Relaxed point defects in Al3Ga2Cu5O10 (C2/m)

Each is one defect in a periodic cell, named by the atoms that it adds and removes. Nearby atoms may have rearranged, and its site needn't be the most stable one. Unless it was free, the lattice is the bulk crystal's, which may come from another functional.

O in place of one Al atom (Al11Cu20Ga8O41, charge +1), loosely relaxed in r2SCAN:
80
Lattice="10.0322 0 0.0016 -4.1796 -7.2326 5.6739 4.1796 -7.2326 -5.6739" pbc="T T T"
O 5.8 -7.237 -4.678
O 10.817 -7.239 -4.685
O 13.358 -5.934 -4.608
Cu 10.929 -10.076 -2.851
Cu 5.854 -10.165 -2.834
Cu 3.341 -8.679 -2.839
Cu 8.361 -8.67 -2.838
Cu 5.855 -7.235 -2.838
Cu 10.874 -7.234 -2.837
Cu 3.288 -5.906 -2.82
Cu 8.355 -5.788 -2.844
Cu 6.022 -4.3 -2.814
Cu 10.855 -4.31 -2.838
O 8.213 -11.498 -1.08
O 0.961 -10.068 -1.06
O 5.795 -13.025 -0.981
O 3.381 -11.514 -0.985
O 5.864 -10.17 -0.98
O 3.304 -8.663 -0.981
O 8.309 -8.677 -0.987
O 0.886 -7.229 -0.989
O 5.904 -7.227 -0.995
O 3.291 -5.789 -0.977
O 8.31 -5.787 -0.987
O 0.869 -4.288 -0.983
O 5.888 -4.284 -0.972
O 8.389 -2.957 -0.984
O 3.375 -2.95 -0.983
O 0.786 -1.469 -0.982
O 5.8 -1.449 -0.984
Al 5.019 -14.461 -0.001
Ga 2.48 -12.983 -0.001
Ga 7.558 -12.982 -0.004
O 0.004 -11.589 0.003
Al 5.018 -11.582 0
Al 2.513 -10.125 0.002
Al 7.524 -10.128 -0.005
Ga 0.004 -8.744 -0.003
Ga 5.017 -8.691 -0.001
Al 2.504 -7.237 0.009
Al 7.534 -7.237 -0.009
Ga 0.003 -5.779 -0.001
Ga 5.019 -5.769 0.001
Al 2.509 -4.345 -0.009
Al 7.53 -4.346 0.007
Al 0 -2.898 -0.002
Al 5.018 -2.887 -0.004
Ga 2.51 -1.458 0.005
Ga 7.529 -1.459 -0.004
O 4.24 -13.027 0.979
O 6.656 -11.516 0.985
O 4.171 -10.173 0.98
O 1.73 -8.678 0.987
O 6.734 -8.666 0.98
O 4.134 -7.227 0.995
O 9.153 -7.233 0.99
O 1.73 -5.785 0.986
O 6.748 -5.79 0.978
O 4.15 -4.28 0.967
O 9.169 -4.291 0.983
O 1.644 -2.956 0.981
O 6.659 -2.953 0.978
O 9.252 -1.47 0.981
O 4.239 -1.449 0.983
O 1.819 -11.503 1.076
O 9.082 -10.077 1.056
Cu 4.185 -10.163 2.834
Cu -0.908 -10.067 2.846
Cu 1.68 -8.669 2.837
Cu 6.694 -8.679 2.836
Cu -0.83 -7.238 2.837
Cu 4.181 -7.238 2.838
Cu 6.748 -5.901 2.823
Cu 1.673 -5.786 2.842
Cu -0.816 -4.305 2.838
Cu 4.021 -4.271 2.809
O -3.328 -5.928 4.61
O -0.78 -7.238 4.683
O 4.235 -7.238 4.677
Al -4.179 -7.231 5.673

O in place of one Al atom (Al11Cu20Ga8O41, charge -1), relaxed in r2SCAN:
80
Lattice="10.0322 0 0.0016 -4.1796 -7.2326 5.6739 4.1796 -7.2326 -5.6739" pbc="T T T"
O 5.796 -7.263 -4.698
O 10.789 -7.251 -4.707
O 13.279 -6.09 -4.643
Cu 5.834 -10.175 -2.857
Cu 10.883 -10.132 -2.868
Cu 3.332 -8.69 -2.867
Cu 8.348 -8.692 -2.872
Cu 5.873 -7.289 -2.869
Cu 10.865 -7.239 -2.861
Cu 3.258 -5.961 -2.861
Cu 8.328 -5.783 -2.88
O 4.178 -4.375 -2.922
Cu 6.016 -4.298 -2.873
Cu 10.796 -4.304 -2.867
O 8.177 -11.49 -1.088
O 0.992 -10.022 -1.085
O 5.788 -13.032 -1.003
O 3.401 -11.509 -1.037
O 5.842 -10.154 -1.003
O 8.28 -8.65 -1.033
O 3.314 -8.641 -1.01
O 0.871 -7.222 -1.014
O 5.895 -7.207 -1.032
O 3.247 -5.832 -0.996
O 8.299 -5.783 -1.024
O 0.86 -4.303 -1.015
O 5.922 -4.279 -1.004
O 8.379 -2.968 -1.018
O 3.339 -2.915 -0.991
O 0.771 -1.513 -1.014
O 5.793 -1.454 -1.014
Ga 2.415 -12.96 -0.064
Ga 5.01 -5.764 -0.051
Ga 7.601 -12.949 -0.049
Al 5.008 -11.58 -0.027
Al 2.481 -10.136 -0.047
Al 7.531 -10.142 -0.047
Ga 10.025 -8.819 -0.047
Ga 5.007 -8.685 -0.03
Al 2.484 -7.252 -0.008
Al 7.526 -7.239 -0.028
Ga 10.026 -5.797 -0.027
Al 2.497 -4.348 -0.032
Al 7.527 -4.344 -0.017
Al 5.015 -2.882 -0.035
Al 10.028 -2.91 -0.031
Ga 7.523 -1.454 -0.009
Ga 2.487 -1.447 -0.01
O 4.231 -13.039 0.947
O 4.176 -10.151 0.95
O 6.686 -8.629 0.948
O 6.737 -5.779 0.941
O 4.15 -4.282 0.918
O 9.162 -4.299 0.94
O 1.928 -11.502 1.015
O 6.623 -11.512 0.968
O 8.978 -9.937 1.038
O 1.733 -8.662 0.973
O 4.123 -7.205 0.964
O 9.142 -7.208 0.961
O 1.719 -5.78 0.965
O 1.636 -2.974 0.958
O 6.65 -2.955 0.95
O 4.234 -1.454 0.952
O 9.247 -1.518 0.952
Cu 4.172 -10.17 2.799
Cu -0.944 -10.023 2.82
Cu 6.678 -8.673 2.805
Cu 1.7 -8.625 2.814
Cu -0.849 -7.251 2.809
Cu 4.181 -7.246 2.799
Cu 6.713 -5.858 2.791
Cu 1.661 -5.768 2.822
Cu -0.811 -4.296 2.797
Cu 4.128 -4.296 2.79
O 4.212 -7.28 4.627
O -3.307 -6.023 4.572
O -0.771 -7.255 4.653
Al 0.833 -7.219 5.648
Al 5.847 -7.218 5.625

O in place of one Al atom (Al11Cu20Ga8O41, charge -3, atomic moments summing to 2 μB), relaxed in r2SCAN:
80
Lattice="10.0322 0 0.0016 -4.1796 -7.2326 5.6739 4.1796 -7.2326 -5.6739" pbc="T T T"
Al 4.146 -7.225 -5.609
Al 9.17 -7.205 -5.635
O 10.777 -7.241 -4.656
O 5.791 -7.276 -4.634
O 13.3 -6.028 -4.566
Cu 5.832 -10.181 -2.792
Cu 10.794 -9.985 -2.791
Cu 3.352 -8.657 -2.802
Cu 8.367 -8.681 -2.809
Cu 5.836 -7.263 -2.814
Cu 10.845 -7.263 -2.804
Cu 3.285 -5.835 -2.788
Cu 8.313 -5.77 -2.803
Cu 5.905 -4.293 -2.796
Cu 10.874 -4.296 -2.805
O 8.163 -11.491 -1.022
O 0.951 -9.931 -0.987
O 8.267 -8.653 -0.965
O 0.875 -7.194 -0.953
O 5.87 -7.237 -0.985
O 0.885 -4.291 -0.958
O 5.76 -1.432 -0.961
O 5.781 -13.026 -0.931
O 3.436 -11.499 -0.92
O 5.838 -10.159 -0.933
O 3.307 -8.638 -0.939
O 3.27 -5.773 -0.935
O 8.277 -5.774 -0.939
O 5.867 -4.275 -0.929
O 3.362 -2.953 -0.936
O 8.358 -2.976 -0.923
O 0.761 -1.525 -0.947
Ga 2.367 -12.931 -0.005
Ga 7.608 -12.945 0.036
Al 2.448 -10.137 0.029
Al 7.537 -10.145 0.03
Ga 4.994 -8.697 0.039
Al 2.481 -7.238 0.035
Al 7.505 -7.247 0.009
Ga 4.995 -5.768 -0.001
Ga 10.022 -5.79 0.004
Al 2.5 -4.341 0.044
Al -0.008 -2.911 0.016
Al 4.993 -2.875 0.017
Ga 2.482 -1.44 0.014
Ga 7.498 -1.447 0.026
Al 5.003 -11.578 0.069
Ga -0.033 -8.8 0.084
Al 7.505 -4.346 0.154
O 4.216 -13.035 1.021
O 6.619 -11.512 1.031
O 4.161 -10.143 1.035
O 1.736 -8.635 1.043
O 6.688 -8.646 1.001
O 4.11 -7.204 1.019
O 9.13 -7.214 1.012
O 6.676 -5.859 0.966
O 1.722 -5.778 1.023
O 4.141 -4.278 1.006
O 9.244 -4.304 0.974
O 1.643 -2.961 1.015
O 6.591 -2.885 0.986
O 9.233 -1.516 1.01
O 4.207 -1.448 1.006
O 1.824 -11.488 1.076
O 8.995 -10.012 1.106
O 7.526 -4.379 2.812
Cu 4.148 -10.179 2.888
Cu -0.901 -10.13 2.886
Cu 1.658 -8.658 2.875
Cu 6.659 -8.683 2.865
Cu -0.83 -7.264 2.866
Cu 4.179 -7.234 2.863
Cu 6.617 -6.002 2.855
Cu 1.646 -5.763 2.888
Cu -0.643 -4.313 2.872
Cu 4.079 -4.295 2.86
O 4.197 -7.276 4.7
O -0.789 -7.232 4.718
O -3.353 -6.089 4.662

O in place of one Al atom (Al11Cu20Ga8O41, charge -2, atomic moments summing to 1 μB), loosely relaxed in r2SCAN:
80
Lattice="10.0322 0 0.0016 -4.1796 -7.2326 5.6739 4.1796 -7.2326 -5.6739" pbc="T T T"
O 5.792 -7.265 -4.701
O 10.776 -7.254 -4.712
O 13.253 -6.114 -4.638
Cu 5.836 -10.173 -2.858
Cu 10.885 -10.129 -2.872
Cu 3.331 -8.697 -2.866
Cu 8.346 -8.681 -2.874
Cu 5.873 -7.285 -2.873
Cu 10.853 -7.248 -2.862
Cu 8.339 -5.78 -2.881
O 4.227 -4.466 -2.906
Cu 6.048 -4.268 -2.871
Cu 10.804 -4.298 -2.867
Cu 3.22 -5.988 -2.848
O 8.175 -11.491 -1.088
O 1 -10.014 -1.089
O 5.786 -13.031 -0.999
O 3.407 -11.504 -1.039
O 5.846 -10.15 -1.004
O 3.319 -8.637 -1.006
O 8.275 -8.641 -1.039
O 0.869 -7.223 -1.011
O 5.896 -7.201 -1.036
O 3.239 -5.833 -0.98
O 8.298 -5.779 -1.023
O 0.859 -4.301 -1.011
O 5.925 -4.268 -0.994
O 8.38 -2.966 -1.017
O 3.342 -2.915 -0.975
O 0.767 -1.508 -1.009
O 5.788 -1.453 -1.011
Ga 2.407 -12.952 -0.063
Ga 5.009 -5.76 -0.058
Ga 7.598 -12.948 -0.048
Al 5.01 -11.577 -0.028
Al 2.485 -10.13 -0.049
Al 7.538 -10.138 -0.048
Ga 10.023 -8.823 -0.046
Ga 5.013 -8.68 -0.03
Al 2.482 -7.248 -0.003
Al 7.525 -7.236 -0.028
Ga 10.025 -5.798 -0.026
Al 2.498 -4.345 -0.03
Al 7.527 -4.342 -0.018
Al 5.009 -2.881 -0.035
Al 10.025 -2.91 -0.032
Ga 2.489 -1.448 -0.018
Ga 7.521 -1.449 -0.008
O 4.232 -13.032 0.944
O 4.184 -10.146 0.942
O 6.69 -8.627 0.942
O 6.735 -5.776 0.938
O 4.15 -4.286 0.92
O 9.161 -4.301 0.939
O 6.649 -2.951 0.948
O 9.246 -1.527 0.95
O 1.941 -11.488 1.01
O 6.623 -11.508 0.966
O 8.985 -9.947 1.017
O 1.736 -8.656 0.973
O 4.125 -7.205 0.962
O 9.138 -7.207 0.955
O 1.712 -5.779 0.969
O 1.629 -2.975 0.957
O 4.232 -1.451 0.953
Cu 4.185 -10.167 2.796
Cu -0.903 -10.074 2.811
Cu 6.685 -8.676 2.804
Cu 1.695 -8.628 2.815
Cu -0.854 -7.258 2.807
Cu 4.183 -7.242 2.797
Cu 1.659 -5.77 2.825
Cu 6.695 -5.842 2.793
Cu -0.817 -4.302 2.795
Cu 4.126 -4.299 2.79
O 4.207 -7.283 4.625
O -3.32 -6.011 4.581
O -0.778 -7.244 4.658
Al 0.825 -7.218 5.648
Al 5.84 -7.214 5.627

O in place of one Al atom (Al11Cu20Ga8O41, charge -4, atomic moments summing to 1 μB), loosely relaxed in r2SCAN:
80
Lattice="10.0322 0 0.0016 -4.1796 -7.2326 5.6739 4.1796 -7.2326 -5.6739" pbc="T T T"
Al 4.154 -7.212 -5.619
Al 9.168 -7.194 -5.636
O 10.783 -7.218 -4.677
O 5.792 -7.274 -4.639
O 13.305 -6.016 -4.579
Cu 5.795 -10.201 -2.8
Cu 10.817 -9.904 -2.793
Cu 3.35 -8.687 -2.802
Cu 8.362 -8.685 -2.822
Cu 5.835 -7.299 -2.823
Cu 10.855 -7.261 -2.818
Cu 3.284 -5.841 -2.798
Cu 8.31 -5.749 -2.765
Cu 10.879 -4.3 -2.815
Cu 5.951 -4.288 -2.734
O 8.161 -11.497 -1.027
O 0.969 -9.965 -0.979
O 8.276 -8.671 -0.975
O 5.867 -7.263 -1.005
O 0.881 -7.204 -0.96
O 0.9 -4.289 -0.975
O 3.37 -2.951 -0.95
O 0.765 -1.515 -0.955
O 5.748 -1.41 -0.98
O 5.77 -13.016 -0.928
O 3.403 -11.497 -0.896
O 5.831 -10.17 -0.929
O 3.308 -8.649 -0.933
O 3.276 -5.776 -0.948
O 8.281 -5.785 -0.898
O 5.882 -4.274 -0.865
O 8.362 -2.972 -0.882
Ga 2.37 -12.925 0.029
Ga 7.601 -12.945 0.031
Al 7.534 -10.155 0.023
Ga 4.995 -8.707 0.041
Al 7.513 -7.271 -0.009
Al 2.483 -7.24 0.028
Ga 4.999 -5.778 -0.017
Ga 10.023 -5.791 -0.008
Al 2.503 -4.34 0.039
Al -0.002 -2.909 0.01
Al 4.993 -2.861 0.009
Ga 2.485 -1.437 0.003
Ga 7.508 -1.434 -0.005
Al 4.991 -11.578 0.068
Al 2.449 -10.142 0.056
Ga -0.024 -8.813 0.07
Al 7.496 -4.348 0.486
O 4.214 -13.032 1.044
O 6.615 -11.516 1.026
O 6.697 -8.683 0.986
O 1.738 -8.635 1.039
O 4.104 -7.213 1.006
O 9.141 -7.234 1.007
O 6.637 -5.981 0.967
O 1.734 -5.784 1.006
O -0.707 -4.303 0.987
O 4.139 -4.275 1
O 1.66 -2.949 0.994
O 6.556 -2.765 0.988
O 9.246 -1.5 1.006
O 4.197 -1.433 0.993
O 1.83 -11.485 1.13
O 4.163 -10.145 1.058
O 9.002 -10.028 1.092
O 7.396 -4.375 2.507
Cu 4.178 -7.222 2.849
Cu 4.151 -10.196 2.926
Cu -0.893 -10.128 2.873
Cu 6.662 -8.685 2.853
Cu 1.645 -8.627 2.864
Cu -0.831 -7.234 2.863
Cu 6.632 -6.062 2.855
Cu 1.615 -5.737 2.879
Cu -0.679 -4.31 2.899
Cu 4.071 -4.298 2.853
O 4.209 -7.26 4.687
O -0.791 -7.219 4.719
O -3.336 -6.057 4.67

Cu in place of one O atom (Al12Cu21Ga8O39, charge +1), loosely relaxed in r2SCAN:
80
Lattice="10.0322 0 0.0016 -4.1796 -7.2326 5.6739 4.1796 -7.2326 -5.6739" pbc="T T T"
O 10.838 -7.246 -4.702
Cu 5.37 -8.139 -3.873
Cu 3.201 -8.721 -2.859
Cu 3.399 -5.837 -2.871
Cu 10.889 -4.299 -2.855
Cu 5.886 -10.317 -2.846
Cu 10.865 -10.163 -2.842
Cu 8.321 -8.65 -2.849
Cu 10.879 -7.236 -2.849
Cu 6.291 -6.515 -2.788
Cu 8.56 -5.715 -2.812
Cu 5.812 -4.137 -2.823
O 5.79 -13.024 -0.997
O 8.4 -11.523 -0.994
O 0.863 -10.192 -0.992
O 5.889 -10.196 -1.004
O 3.282 -8.691 -1.014
O 8.309 -8.665 -0.99
O 0.884 -7.229 -1.004
O 5.935 -7.189 -0.99
O 3.306 -5.796 -1.012
O 8.329 -5.77 -0.969
O 0.875 -4.283 -0.995
O 5.897 -4.268 -0.974
O 3.381 -2.968 -1.004
O 8.393 -2.946 -0.992
O 0.788 -1.42 -0.989
O 5.778 -1.446 -1.002
O 0.822 -13.058 -0.929
O 3.352 -11.557 -0.939
Ga 5.032 -8.685 -0.067
Ga 2.567 -1.482 -0.104
Al 5.028 -14.46 -0.002
Ga 7.498 -12.986 -0.013
Al 5.003 -11.571 -0.018
Al 10.033 -11.571 -0.007
Al 2.514 -10.133 -0.02
Al 7.528 -10.115 -0.018
Ga 10.035 -8.697 -0.011
Al 2.513 -7.242 -0.031
Al 7.53 -7.229 0.014
Ga 0.011 -5.776 0.016
Ga 5.031 -5.776 0.005
Al 2.524 -4.371 -0.036
Al 7.534 -4.345 0.016
Al 5.024 -2.897 0.004
Al 10.024 -2.92 -0.04
Ga 7.491 -1.473 -0.043
Ga 2.484 -13.061 0.244
O 9.242 -13.046 0.939
O 4.132 -7.245 0.945
O 9.271 -1.44 0.946
O 4.318 -13.012 1.011
O 1.61 -11.461 1.004
O 6.665 -11.506 0.961
O 4.16 -10.165 0.953
O 9.157 -10.185 0.962
O 1.729 -8.673 0.959
O 6.741 -8.681 0.96
O 9.155 -7.235 1.002
O 1.741 -5.791 0.961
O 6.76 -5.771 1.004
O 4.148 -4.287 0.965
O 9.178 -4.274 0.991
O 1.625 -2.965 0.96
O 6.668 -2.942 0.973
O 4.252 -1.456 0.963
Cu -0.847 -10.165 2.811
Cu 4.198 -10.135 2.812
Cu 1.658 -8.659 2.813
Cu 6.689 -8.671 2.812
Cu 4.139 -7.256 2.779
Cu 1.671 -5.808 2.821
Cu 4.191 -4.315 2.825
Cu -0.848 -7.182 2.861
Cu 6.762 -5.78 2.871
Cu -0.857 -4.352 2.868
O 4.164 -7.239 4.62
O -0.805 -7.201 4.727
Al 5.744 -7.21 5.514

Cu in place of one O atom (Al12Cu21Ga8O39, charge +3), loosely relaxed in r2SCAN:
80
Lattice="10.0322 0 0.0016 -4.1796 -7.2326 5.6739 4.1796 -7.2326 -5.6739" pbc="T T T"
Al 9.214 -7.24 -5.633
O 5.8 -7.233 -4.692
O 10.841 -7.23 -4.656
Cu 8.301 -8.681 -2.864
Cu 3.35 -5.765 -2.883
Cu 5.897 -4.11 -2.882
Cu 5.826 -10.149 -2.846
Cu 10.856 -10.125 -2.84
Cu 3.291 -8.671 -2.831
Cu 5.826 -7.26 -2.85
Cu 10.896 -7.291 -2.808
Cu 8.372 -5.815 -2.843
Cu 10.894 -4.359 -2.846
O 5.816 -13.061 -1.002
O 0.8 -12.993 -0.989
O 3.423 -11.598 -1.042
O 8.385 -11.502 -0.99
O 5.836 -10.194 -0.986
O 0.868 -10.119 -0.953
O 8.219 -8.678 -1.015
O 5.848 -7.226 -1.001
O 8.3 -5.804 -0.994
O 3.327 -5.719 -1.04
O 0.884 -4.308 -0.991
O 5.901 -4.243 -1.019
O 8.423 -2.965 -0.978
O 3.381 -2.937 -1.004
O 0.785 -1.445 -0.993
O 3.196 -8.686 -0.919
O 0.904 -7.309 -0.918
O 5.815 -1.44 -0.929
Al 2.555 -10.277 -0.212
Al 2.57 -7.089 -0.157
Ga 9.876 -8.699 -0.101
Ga 2.512 -13.044 0.01
Ga 7.534 -13.015 -0.008
Al 5.042 -11.629 -0.04
Al 10.018 -11.581 -0.008
Al 7.48 -10.136 -0.017
Ga 5.021 -8.698 -0.019
Al 7.475 -7.221 -0.022
Ga 10.021 -5.763 -0.004
Ga 5.041 -5.717 -0.046
Al 2.513 -4.309 -0.006
Al 7.532 -4.334 -0.014
Al 0.008 -2.887 0
Al 5.031 -2.88 0.014
Ga 2.501 -1.468 -0.013
Ga 7.544 -1.466 -0.01
O 1.662 -11.464 0.935
O 1.741 -5.823 0.95
O 4.234 -13.02 0.973
O 9.263 -13.008 0.959
O 6.646 -11.525 0.968
O 4.102 -10.172 0.972
O 9.155 -10.167 0.957
O 6.715 -8.68 0.973
O 4.065 -7.26 0.975
O 9.117 -7.24 0.962
O 6.721 -5.782 0.966
O 4.154 -4.289 0.963
O 9.174 -4.299 0.961
O 1.641 -2.958 0.972
O 6.672 -2.958 0.982
O 4.213 -1.444 0.973
O 9.256 -1.443 0.984
Cu 2.785 -8.917 2.059
Cu -0.902 -10.19 2.811
Cu 6.667 -8.683 2.83
Cu -1.047 -7.108 2.805
Cu 4.235 -7.117 2.829
Cu 1.682 -5.908 2.806
Cu 6.671 -5.742 2.828
Cu -0.817 -4.349 2.788
Cu 4.193 -4.291 2.825
Cu 4.408 -10.389 2.859
Cu 0.82 -8.472 3.06
O -0.785 -7.244 4.652
O 4.246 -7.224 4.671
Al 5.856 -7.237 5.665

Cu in place of one O atom (Al12Cu21Ga8O39, charge -1), loosely relaxed in r2SCAN:
80
Lattice="10.0322 0 0.0016 -4.1796 -7.2326 5.6739 4.1796 -7.2326 -5.6739" pbc="T T T"
O 10.818 -7.253 -4.714
Cu 5.505 -7.984 -3.878
Cu 5.842 -10.236 -2.863
Cu 10.866 -10.172 -2.859
Cu 3.317 -8.69 -2.87
Cu 8.276 -8.634 -2.866
Cu 10.849 -7.242 -2.863
Cu 3.491 -5.871 -2.856
Cu 10.837 -4.336 -2.872
Cu 8.54 -5.779 -2.83
Cu 5.762 -4.086 -2.825
Cu 6.2 -6.411 -2.466
O 3.433 -11.424 -1.052
O 10.738 -1.51 -1.065
O 0.754 -13.063 -0.974
O 5.82 -13.031 -1.017
O 8.388 -11.538 -0.991
O 0.851 -10.198 -1.022
O 5.903 -10.191 -1.008
O 3.284 -8.667 -1.012
O 8.294 -8.685 -0.995
O 0.872 -7.25 -1.018
O 3.301 -5.798 -0.982
O 8.297 -5.806 -0.963
O 0.853 -4.319 -1.016
O 3.344 -2.956 -0.986
O 8.367 -2.979 -0.992
O 5.806 -1.478 -1.011
O 5.86 -4.286 -0.94
O 5.894 -7.235 -0.814
Ga 2.503 -1.363 -0.157
Al 4.962 -11.602 -0.082
Al 10.054 -11.619 -0.05
Al 2.52 -10.182 -0.083
Ga 7.51 -13.009 0.004
Al 7.523 -10.148 -0.023
Ga 5.005 -8.728 -0.021
Ga 10.029 -8.735 -0.033
Al 2.496 -7.257 -0.034
Ga 10.026 -5.793 -0.006
Al 2.494 -4.36 -0.032
Al 7.511 -4.359 0.01
Al 4.991 -2.884 0.005
Al 10.019 -2.937 -0.04
Ga 7.495 -1.49 -0.023
Al 7.522 -7.264 0.056
Ga 4.994 -5.784 0.098
Ga 2.348 -13.269 0.93
O 9.253 -13.071 0.944
O 1.612 -11.464 0.95
O 6.638 -11.535 0.946
O 1.716 -8.706 0.932
O 1.714 -5.82 0.947
O 9.265 -1.464 0.938
O 4.287 -13.037 0.952
O 4.147 -10.193 0.956
O 9.163 -10.218 0.95
O 6.757 -8.739 0.974
O 4.08 -7.268 0.999
O 9.155 -7.265 0.97
O 6.765 -5.774 1.029
O 4.119 -4.281 0.984
O 9.154 -4.305 0.959
O 1.579 -3.047 0.962
O 6.654 -2.956 0.972
O 4.274 -1.449 0.959
Cu -0.846 -10.178 2.814
Cu 4.163 -10.172 2.814
Cu 6.646 -8.784 2.789
Cu 1.661 -8.699 2.796
Cu 4.089 -7.281 2.82
Cu -0.787 -7.218 2.805
Cu 1.672 -5.818 2.806
Cu -0.843 -4.316 2.82
Cu 4.152 -4.312 2.836
Cu 6.785 -5.773 2.882
O -0.698 -7.27 4.598
O 4.167 -7.262 4.649
Al 5.803 -7.248 5.488
Al 0.823 -7.238 5.606

Cu in place of one O atom (Al12Cu21Ga8O39, charge -3), loosely relaxed in r2SCAN:
80
Lattice="10.0322 0 0.0016 -4.1796 -7.2326 5.6739 4.1796 -7.2326 -5.6739" pbc="T T T"
O 10.818 -7.262 -4.728
Cu 5.555 -7.846 -3.768
Cu 10.864 -10.163 -2.872
Cu 5.79 -10.072 -2.884
Cu 3.483 -8.687 -2.876
Cu 8.125 -8.605 -2.866
Cu 10.856 -7.267 -2.876
Cu 3.593 -5.951 -2.855
Cu 10.823 -4.363 -2.887
Cu 8.641 -5.785 -2.832
Cu 5.738 -4.037 -2.831
Cu 6.32 -6.296 -2.397
O 3.425 -11.434 -1.053
O 10.743 -1.507 -1.057
O 10.718 -13.057 -1.006
O 5.825 -13.041 -1.04
O 8.375 -11.526 -0.996
O 0.837 -10.19 -1.038
O 5.902 -10.211 -0.969
O 3.26 -8.675 -0.982
O 8.28 -8.682 -0.975
O 0.864 -7.26 -1.024
O 3.306 -5.818 -0.979
O 0.837 -4.35 -1.046
O 3.359 -2.97 -0.998
O 8.359 -3.012 -1.012
O 5.811 -1.49 -1.011
O 8.291 -5.826 -0.944
O 5.853 -4.292 -0.931
O 5.899 -7.22 -0.765
Al 4.972 -11.603 -0.096
Al 10.043 -11.625 -0.065
Al 2.512 -10.173 -0.094
Al 2.493 -4.377 -0.071
Ga 7.515 -13.019 -0.004
Al 7.512 -10.152 -0.02
Ga 5.001 -8.734 -0.044
Ga 10.018 -8.738 -0.041
Al 2.49 -7.269 -0.034
Ga 10.023 -5.799 -0.011
Al 7.51 -4.363 0.008
Al 4.982 -2.889 0.003
Al 10.023 -2.937 -0.041
Ga 7.498 -1.501 -0.038
Ga 2.469 -1.377 -0.044
Al 7.519 -7.269 0.081
Ga 4.992 -5.788 0.112
O 9.247 -13.062 0.944
O 4.35 -13.031 0.931
O 6.657 -11.551 0.941
O 1.581 -11.408 0.931
O 4.137 -10.2 0.947
O 9.151 -10.219 0.945
O 1.692 -8.698 0.934
O 1.71 -5.839 0.93
O 1.591 -3.121 0.881
O 9.19 -1.495 0.875
Ga 2.391 -13.203 0.977
O 6.758 -8.744 0.995
O 4.07 -7.273 1.008
O 9.156 -7.269 0.982
O 6.777 -5.764 1.041
O 4.113 -4.291 0.977
O 9.154 -4.312 0.951
O 6.642 -2.971 0.964
O 4.285 -1.456 0.96
Cu -0.842 -10.17 2.811
Cu 4.147 -10.232 2.8
Cu 6.662 -8.792 2.806
Cu 1.644 -8.69 2.797
Cu -0.784 -7.263 2.814
Cu 4.083 -7.262 2.824
Cu 1.68 -5.797 2.787
Cu -0.819 -4.285 2.811
Cu 4.11 -4.287 2.83
Cu 6.751 -5.763 2.877
O -0.697 -7.341 4.598
O 4.169 -7.253 4.643
Al 5.818 -7.258 5.534
Al 0.819 -7.248 5.598

Cu in place of one O atom (Al12Cu21Ga8O39, charge -2, atomic moments summing to 0.8 μB), loosely relaxed in r2SCAN:
80
Lattice="10.0322 0 0.0016 -4.1796 -7.2326 5.6739 4.1796 -7.2326 -5.6739" pbc="T T T"
O 10.816 -7.258 -4.722
Ga 6.56 -5.987 -4.69
Cu 5.525 -7.886 -3.799
Cu 10.867 -10.164 -2.869
Cu 5.81 -10.148 -2.884
Cu 3.394 -8.699 -2.878
Cu 8.207 -8.622 -2.862
Cu 10.854 -7.263 -2.872
Cu 3.538 -5.912 -2.855
Cu 10.829 -4.348 -2.885
Cu 8.606 -5.778 -2.832
Cu 5.743 -4.053 -2.828
Cu 6.285 -6.334 -2.411
O 3.428 -11.43 -1.054
O 10.74 -1.51 -1.06
O 10.748 -13.062 -0.99
O 5.823 -13.038 -1.034
O 8.381 -11.533 -0.991
O 0.843 -10.193 -1.034
O 5.903 -10.201 -0.994
O 3.273 -8.672 -1
O 8.287 -8.682 -0.982
O 0.867 -7.257 -1.024
O 3.305 -5.811 -0.982
O 8.298 -5.817 -0.954
O 0.842 -4.34 -1.038
O 3.35 -2.96 -0.992
O 8.362 -2.999 -1.009
O 5.806 -1.483 -1.011
O 5.855 -4.285 -0.935
O 5.899 -7.226 -0.787
Al 4.97 -11.603 -0.096
Al 10.051 -11.623 -0.059
Al 2.515 -10.176 -0.093
Al 2.494 -4.37 -0.057
Ga 2.475 -1.376 -0.075
Ga 7.512 -13.018 -0.002
Al 7.517 -10.15 -0.023
Ga 5.004 -8.733 -0.036
Ga 10.025 -8.737 -0.036
Al 2.493 -7.266 -0.036
Ga 10.025 -5.798 -0.007
Al 7.511 -4.361 0.007
Al 4.982 -2.887 0.004
Al 10.021 -2.938 -0.042
Ga 7.497 -1.496 -0.034
Al 7.524 -7.266 0.073
Ga 4.994 -5.783 0.106
O 9.25 -13.067 0.946
O 4.327 -13.029 0.94
O 6.648 -11.543 0.939
O 1.596 -11.429 0.938
O 4.142 -10.199 0.947
O 9.157 -10.219 0.947
O 1.706 -8.702 0.934
O 1.714 -5.834 0.933
O 1.587 -3.1 0.912
O 9.214 -1.485 0.901
O 6.755 -8.741 0.984
O 4.078 -7.273 0.999
O 9.158 -7.269 0.983
O 6.772 -5.769 1.035
O 4.116 -4.289 0.982
O 9.154 -4.309 0.953
O 6.647 -2.963 0.963
O 4.278 -1.452 0.962
Cu -0.844 -10.166 2.813
Cu 4.158 -10.2 2.802
Cu 6.655 -8.791 2.798
Cu 1.65 -8.693 2.796
Cu 4.088 -7.269 2.818
Cu -0.791 -7.243 2.821
Cu 1.678 -5.808 2.791
Cu -0.833 -4.304 2.813
Cu 4.131 -4.305 2.835
Cu 6.763 -5.768 2.88
O -0.711 -7.309 4.612
O 4.169 -7.257 4.643
Al 5.812 -7.257 5.514
Al 0.818 -7.242 5.601
